Relaxed structures: Fm-3m ZrC(100) on Im-3m Li(100)

10 cells of ZrC(100) on 9 of Li(100), with [021] along [001]; the film is strained by −0.9% and −0.9% in the plane and +0.5% along its normal. The learned potential PET-MAD placed the film on the substrate, for up to three pairs of terminations. DFT then relaxed up to 6 Å on each side of the interface, with the rest of the substrate held and the rest of the film rigid, and the same atoms of each slab alone.

The interface (50 C, 63 Li and 50 Zr atoms), relaxed in r2SCAN+rVV10:
163
Lattice="10.4216 0 0 0 10.4216 0 0 0 35.84" pbc="T T F"
Li 0.001 0.014 6.974
Li 3.475 0.014 6.974
Li 6.949 0.014 6.974
Li 0.001 3.488 6.974
Li 3.475 3.488 6.974
Li 6.949 3.488 6.974
Li 0.001 6.961 6.974
Li 3.475 6.961 6.974
Li 6.949 6.961 6.974
Li 1.738 1.748 8.824
Li 5.212 1.748 8.824
Li 8.686 1.748 8.824
Li 1.738 5.222 8.824
Li 5.212 5.222 8.824
Li 8.686 5.222 8.824
Li 1.738 8.696 8.824
Li 5.212 8.696 8.824
Li 8.686 8.696 8.824
Li 0 0.004 10.501
Li 3.474 0.004 10.501
Li 6.948 0.004 10.501
Li 0 3.478 10.501
Li 3.474 3.478 10.501
Li 6.948 3.478 10.501
Li 0 6.952 10.501
Li 3.474 6.952 10.501
Li 6.948 6.952 10.501
Li 1.737 1.737 12.187
Li 5.211 1.737 12.187
Li 8.685 1.737 12.187
Li 1.737 5.211 12.187
Li 5.211 5.211 12.187
Li 8.685 5.211 12.187
Li 1.737 8.685 12.187
Li 5.211 8.685 12.187
Li 8.685 8.685 12.187
Li 3.558 3.604 13.693
Li 7.06 3.586 13.703
Li 10.386 6.693 13.748
Li 3.396 6.938 13.684
Li 6.811 6.903 13.698
Li 3.425 0.078 13.756
Li 0.189 3.274 13.915
Li 7.033 10.356 14.427
Li 10.201 0.313 14.566
Li 1.398 8.444 15.332
Li 5.492 2.367 15.426
Li 8.89 4.671 15.444
Li 5.168 5.543 15.423
Li 4.632 8.791 15.414
Li 2.456 1.862 15.542
Li 1.863 5.148 15.452
Li 8.49 7.717 15.522
Li 8.171 1.923 17.234
Li 4.989 0.68 17.404
Li 0.74 3 17.369
Li 3.944 3.913 17.403
Li 7.095 5.036 17.413
Li 10.319 6.191 17.393
Li 3.066 7.103 17.387
Li 6.241 8.071 17.408
Li 9.354 9.361 17.402
Li 1.992 10.216 17.401
C 8.202 1.898 19.408
C 5.071 0.85 19.459
C 0.899 2.945 19.453
Zr 6.109 2.936 19.546
C 4.026 3.983 19.466
C 7.154 5.027 19.468
C 10.287 6.073 19.466
C 2.989 7.107 19.465
C 6.119 8.148 19.465
C 9.246 9.201 19.458
C 1.95 10.236 19.465
Zr 10.287 0.866 19.573
Zr 2.984 1.897 19.561
Zr 9.236 3.991 19.558
Zr 1.943 5.027 19.566
Zr 5.07 6.063 19.571
Zr 8.206 7.112 19.565
Zr 0.91 8.156 19.57
Zr 4.034 9.185 19.575
Zr 7.16 10.235 19.56
C 10.282 0.86 21.805
C 2.987 1.899 21.803
C 6.116 2.938 21.797
C 9.239 3.983 21.801
C 1.945 5.025 21.807
C 5.073 6.066 21.808
C 8.201 7.111 21.805
C 0.905 8.153 21.808
C 4.032 9.192 21.809
C 7.159 10.239 21.801
Zr 5.075 0.857 21.857
Zr 8.197 1.901 21.859
Zr 0.903 2.943 21.86
Zr 4.031 3.98 21.858
Zr 7.156 5.023 21.857
Zr 10.284 6.068 21.86
Zr 2.989 7.108 21.863
Zr 6.118 8.151 21.861
Zr 9.242 9.196 21.86
Zr 1.948 10.237 21.862
C 5.073 0.856 24.198
Zr 10.284 0.856 24.198
Zr 2.989 1.899 24.198
C 8.2 1.899 24.198
C 0.905 2.941 24.198
Zr 6.115 2.941 24.198
C 4.031 3.983 24.198
Zr 9.242 3.983 24.198
Zr 1.947 5.025 24.198
C 7.158 5.025 24.198
Zr 5.073 6.067 24.198
C 10.284 6.067 24.198
C 2.989 7.109 24.198
Zr 8.2 7.109 24.198
Zr 0.905 8.152 24.198
C 6.115 8.152 24.198
Zr 4.031 9.194 24.198
C 9.242 9.194 24.198
C 1.947 10.236 24.198
Zr 7.158 10.236 24.198
Zr 5.072 0.858 26.526
Zr 8.199 1.9 26.526
Zr 0.903 2.942 26.526
Zr 4.03 3.984 26.526
Zr 7.156 5.027 26.526
Zr 10.283 6.069 26.526
Zr 2.988 7.111 26.526
Zr 6.114 8.153 26.526
Zr 9.241 9.195 26.526
Zr 1.946 10.237 26.526
C 10.281 0.855 26.564
C 2.986 1.897 26.564
C 6.113 2.939 26.564
C 9.239 3.981 26.564
C 1.944 5.023 26.564
C 5.07 6.065 26.564
C 8.197 7.108 26.564
C 0.902 8.15 26.564
C 4.028 9.192 26.564
C 7.155 10.234 26.564
Zr 10.282 0.856 28.831
Zr 2.987 1.898 28.831
Zr 6.113 2.94 28.831
Zr 9.24 3.982 28.831
Zr 1.945 5.024 28.831
Zr 5.071 6.067 28.831
Zr 8.198 7.109 28.831
Zr 0.902 8.151 28.831
Zr 4.029 9.193 28.831
Zr 7.155 10.235 28.831
C 5.073 0.854 28.909
C 8.2 1.896 28.909
C 0.904 2.938 28.909
C 4.031 3.98 28.909
C 7.157 5.022 28.909
C 10.284 6.064 28.909
C 2.989 7.107 28.909
C 6.115 8.149 28.909
C 9.242 9.191 28.909
C 1.946 10.233 28.909

The strained slab of Fm-3m ZrC(100) alone (50 C and 50 Zr atoms), relaxed in r2SCAN+rVV10:
100
Lattice="10.4216 0 0 0 10.4216 0 0 0 23.04" pbc="T T F"
C 5.079 0.849 6.815
C 8.205 1.891 6.815
C 0.91 2.933 6.815
C 4.037 3.975 6.815
C 7.163 5.017 6.815
C 10.29 6.06 6.815
C 2.994 7.102 6.815
C 6.121 8.144 6.815
C 9.247 9.186 6.815
C 1.952 10.228 6.815
Zr 10.289 0.851 6.875
Zr 2.994 1.893 6.875
Zr 6.12 2.935 6.875
Zr 9.247 3.977 6.875
Zr 1.952 5.019 6.875
Zr 5.078 6.062 6.875
Zr 8.205 7.104 6.875
Zr 0.909 8.146 6.875
Zr 4.036 9.188 6.875
Zr 7.162 10.23 6.875
C 10.289 0.85 9.138
C 2.994 1.892 9.138
C 6.12 2.935 9.138
C 9.247 3.977 9.138
C 1.952 5.019 9.138
C 5.078 6.061 9.138
C 8.205 7.103 9.138
C 0.91 8.146 9.138
C 4.036 9.188 9.138
C 7.163 10.23 9.138
Zr 5.078 0.851 9.174
Zr 8.205 1.893 9.174
Zr 0.91 2.935 9.174
Zr 4.036 3.977 9.174
Zr 7.163 5.019 9.174
Zr 10.289 6.061 9.174
Zr 2.994 7.104 9.174
Zr 6.12 8.146 9.174
Zr 9.247 9.188 9.174
Zr 1.952 10.23 9.174
C 5.078 0.851 11.52
Zr 10.289 0.851 11.52
Zr 2.994 1.893 11.52
C 8.205 1.893 11.52
C 0.91 2.935 11.52
Zr 6.121 2.935 11.52
C 4.036 3.977 11.52
Zr 9.247 3.977 11.52
Zr 1.952 5.019 11.52
C 7.163 5.019 11.52
Zr 5.078 6.062 11.52
C 10.289 6.062 11.52
C 2.994 7.104 11.52
Zr 8.205 7.104 11.52
Zr 0.91 8.146 11.52
C 6.121 8.146 11.52
Zr 4.036 9.188 11.52
C 9.247 9.188 11.52
C 1.952 10.23 11.52
Zr 7.163 10.23 11.52
Zr 5.077 0.852 13.849
Zr 8.204 1.894 13.849
Zr 0.909 2.936 13.849
Zr 4.035 3.978 13.849
Zr 7.162 5.021 13.849
Zr 10.288 6.063 13.849
Zr 2.993 7.105 13.849
Zr 6.119 8.147 13.849
Zr 9.246 9.189 13.849
Zr 1.951 10.232 13.849
C 10.287 0.849 13.886
C 2.991 1.891 13.886
C 6.118 2.933 13.886
C 9.244 3.975 13.886
C 1.949 5.017 13.886
C 5.076 6.06 13.886
C 8.202 7.102 13.886
C 0.907 8.144 13.886
C 4.034 9.186 13.886
C 7.16 10.228 13.886
C 5.078 0.848 16.231
Zr 10.287 0.85 16.153
Zr 2.992 1.892 16.153
C 8.205 1.89 16.231
C 0.91 2.932 16.231
Zr 6.119 2.934 16.153
C 4.036 3.974 16.231
Zr 9.245 3.977 16.153
Zr 1.95 5.019 16.153
C 7.162 5.016 16.231
Zr 5.076 6.061 16.153
C 10.289 6.059 16.231
C 2.994 7.101 16.231
Zr 8.203 7.103 16.153
Zr 0.908 8.145 16.153
C 6.12 8.143 16.231
Zr 4.034 9.187 16.153
C 9.247 9.185 16.231
C 1.952 10.227 16.231
Zr 7.161 10.23 16.153
